Relaxed surfaces of TiV2C3 (P-3m1)

Miller indices refer to the conventional cell with roughly a = 3.0 Å, c = 7.2 Å. A slab's termination, or an adsorbate's site, needn't be the most stable one. Unless it was free, the lattice is the bulk crystal's, which may come from another functional.

A (01-12) slab (15 C, 5 Ti and 10 V atoms), relaxed in PBEsol:
30
Lattice="2.9518 0 0 0 8.8485 0 0 0 23.1104" pbc="T T F"
C 1.476 1.54 7.32
C 1.476 7.317 7.344
C 1.476 4.431 7.356
Ti 0 8.837 7.423
V 0 2.989 7.518
V 0 5.87 7.549
C 0 2.989 9.426
Ti 1.476 1.442 9.506
V 1.476 4.481 9.495
C 0 5.902 9.463
V 1.476 7.341 9.498
C 0 8.793 9.477
C 1.476 4.476 11.529
V 0 5.938 11.51
C 1.476 1.432 11.582
Ti 0 2.954 11.555
C 1.476 7.378 11.555
V 0 8.819 11.6
C 0 0.006 13.647
V 1.476 1.427 13.615
Ti 1.476 4.466 13.605
C 0 5.963 13.634
V 1.476 7.416 13.613
C 0 2.919 13.684
V 0 0.038 15.561
V 0 2.919 15.592
Ti 0 5.92 15.687
C 1.476 1.477 15.754
C 1.476 4.368 15.79
C 1.476 7.44 15.766
